Relaxed structures from a DFT study of one Ti atom on free-standing graphene with a six-atom hole (one ring) whose 6 rim atoms are replaced by N

They can include metastable forms and reference structures, such as a clean host or a free molecule. Learned potentials proposed many of the starting structures, and made any amorphous part.

A slab (C60N6Ti, net moment 3 μB), relaxed in r2SCAN+rVV10:
67
Lattice="14.7285 0 0 -7.3642 12.7552 0 0 0 14" pbc="T T F"
Ti -0.34 0.637 0.02
C 3.591 0.716 0.019
C 6.121 0.695 0.019
C 8.617 0.696 0.02
C 11.132 0.713 0.02
N 2.409 1.394 0.02
C 4.87 1.394 0.019
C 7.367 1.402 0.019
C 9.868 1.396 0.02
N 12.342 1.404 0.021
N -0.02 2.774 0.021
C 2.433 2.758 0.02
C 4.891 2.812 0.02
C 7.365 2.817 0.019
C 9.836 2.818 0.02
C 12.295 2.791 0.021
C -1.201 3.506 0.021
C 1.18 3.48 0.021
C 3.657 3.513 0.02
C 6.13 3.526 0.019
C 8.603 3.526 0.019
C 11.07 3.523 0.02
C -1.222 4.931 0.02
C 1.22 4.91 0.02
C 3.675 4.937 0.02
C 6.135 4.948 0.019
C 11.057 4.945 0.019
C 8.596 4.951 0.019
C 0.002 5.649 0.02
C 2.452 5.643 0.02
C -2.45 5.654 0.019
C 4.909 5.66 0.019
C 7.366 5.661 0.019
C 9.822 5.664 0.019
C -2.454 7.08 0.019
C 0.007 7.068 0.019
C 2.465 7.074 0.019
C 4.919 7.085 0.019
C 7.368 7.088 0.018
C 9.816 7.087 0.018
C -3.686 7.798 0.018
C -1.225 7.788 0.019
C 1.238 7.787 0.019
C 3.698 7.8 0.019
C 6.147 7.811 0.019
C 8.588 7.809 0.018
C -3.697 9.22 0.018
C -1.226 9.206 0.019
C 1.243 9.207 0.019
C 3.719 9.229 0.019
C 6.205 9.245 0.019
C 8.536 9.246 0.018
C -2.464 9.92 0.018
C 0.007 9.917 0.019
C 2.481 9.924 0.019
N 7.372 9.919 0.019
C -4.918 9.985 0.018
C 4.942 9.998 0.019
N -4.919 11.327 0.019
C -2.479 11.337 0.019
C 0.006 11.331 0.019
C 2.493 11.341 0.02
N 4.951 11.354 0.019
C -3.754 12.007 0.019
C -1.237 12.037 0.019
C 1.249 12.04 0.019
C 3.761 12.025 0.02

A slab (C60N6Ti, net moment 3 μB), relaxed in r2SCAN+rVV10:
67
Lattice="14.7285 0 0 -7.3642 12.7552 0 0 0 14" pbc="T T F"
C 3.607 0.72 7.001
C 6.12 0.705 7
C 8.605 0.707 7.001
C 11.121 0.738 7.001
N 2.417 1.391 7.003
C 4.876 1.404 7
C 7.362 1.414 7.001
C 9.846 1.408 7.001
N 12.287 1.418 7
C 2.426 2.748 7
N -0.004 2.826 7.001
C 4.888 2.821 7
C 7.361 2.828 7.001
C 9.832 2.825 7
C 12.285 2.76 6.999
C -1.168 3.498 6.999
C 1.163 3.499 7
C 3.65 3.516 7
C 6.125 3.539 7
C 8.594 3.539 7
C 11.065 3.525 6.999
C -1.22 4.935 6.999
C 1.221 4.934 7
C 3.67 4.945 7
C 11.054 4.946 6.999
C 6.13 4.958 7
C 8.593 4.957 6.999
C -2.449 5.658 6.999
C 0 5.656 7
C 2.449 5.66 7
C 4.903 5.671 7
C 7.361 5.678 6.999
C 9.822 5.665 6.998
C -2.454 7.081 6.999
C 0.001 7.083 7
C 2.459 7.085 7
C 4.916 7.102 6.999
C 7.366 7.096 6.998
C 9.818 7.091 6.998
C -3.689 7.8 6.998
C -1.228 7.794 7
C 1.232 7.797 7.001
C 3.693 7.808 6.999
C 6.148 7.836 6.998
C 8.59 7.814 6.997
C -3.702 9.222 6.998
C -1.236 9.219 7.001
C 1.237 9.219 7.001
C 3.711 9.231 7
C 8.568 9.239 6.997
C 6.188 9.265 6.998
C -2.469 9.927 7
C 0.003 9.927 7.001
C 2.476 9.932 7.001
C -4.927 9.954 6.998
C 4.934 9.987 7.001
N 7.387 9.971 6.998
N -4.975 11.341 7.001
C -2.5 11.349 6.999
C 0.001 11.342 7.001
C 2.498 11.35 7.001
N 4.959 11.351 7.003
C -3.765 12.032 7
C -1.249 12.049 7
C 3.776 12.028 7.002
C 1.247 12.05 7.001
Ti 7.706 12.107 7.003
